Crystal record: MgZrRh (Pnma)

The starting structure is a guess, made by putting other elements into another crystal's structure, and relaxing or resizing it with learned potentials.

Our DFT code relaxed the cell in r2SCAN, with our DFT code's soft PAW datasets, plane waves to 500 eV, Gaussian smearing of 0.1 eV. That geometry also served for the hybrid HSE06 (our DFT code). A copy was also relaxed with PBEsol (our DFT code) and the machine-learned potential PET-MAD-S 1.6.

Computing times, on virtual CPUs of a shared AMD EPYC server
Method | k-points | One run
r2SCAN (our DFT code) | 6×7×4 | 72 s on 1 CPU
r2SCAN (VASP) | 6×7×4 | not given
PBEsol (our DFT code) | 6×7×4 | 46 s on 1 CPU
r2SCAN-L (VASP) | 6×7×4 | not given
r2SCAN+rVV10 (VASP) | 6×7×4 | not given
HSE06 (our DFT code) | 6×7×4 | 54 s on 8 CPUs
PET-MAD-S 1.6 | n/a | under 1 s on 1 CPU
PBEsol+DMFT (w2dynamics) | 8×6×4 | not given
One run is the wall time to compute the 12-atom cell from scratch, at fixed geometry with those k-points, plus any analysis of its bands, orbitals and charges, which differs between methods. DMFT's k-points and times are for primitive cells, which can have fewer atoms, and one run covers its bands and all the iterations of its loop.

HSE06 tends to make a metal's bands too wide and its moments too large, so a GGA is often nearer to measurement. The density of states is a broadened average over interpolated bands, and can be 20% or more from the value at the Fermi level itself.

Property | r2SCAN | HSE06 | PBEsol | PET-MAD-S 1.6
Formation energy (eV/atom) | −0.585 | n/a | −0.526 | −0.599
Volume per atom (Å³) | 18.16 | n/a | 17.76 | 17.99
Bulk modulus (GPa) | n/a | n/a | 116 | 120
Density of states within 0.4 eV of E_F (states/eV per atom) | 0.59 | 0.52 | 0.62 | n/a
Shear modulus (GPa) | n/a | n/a | 44 | 46
Debye temperature from elasticity (K) | n/a | n/a | 326 | 333
Highest phonon at Γ (cm⁻¹) | n/a | n/a | 365 | 367

It has no band gap in r2SCAN. It has none in HSE06 either. Dynamical mean-field theory (PBEsol+DMFT in w2dynamics; U = 4.5 eV and J = 0.67 eV on Rh d) describes the paramagnet at 600 K. Such results depend on U and J. The paramagnet is a Fermi liquid. It has a mass enhancement of 1.0 and no large unscreened d moment.

At 0 K, PBEsol finds no imaginary vibration at the zone centre.

data_MgZrRh
_symmetry_space_group_name_H-M 'Pnma'
_symmetry_Int_Tables_number 62
_cell_length_a 5.609
_cell_length_b 4.732
_cell_length_c 8.21
_cell_angle_alpha 90
_cell_angle_beta 90
_cell_angle_gamma 90
loop_
_atom_site_label
_atom_site_fract_x
_atom_site_fract_y
_atom_site_fract_z
Mg1 0.0135 0.25 0.7751
Zr1 0.1825 0.25 0.4116
Rh1 0.2079 0.25 0.0719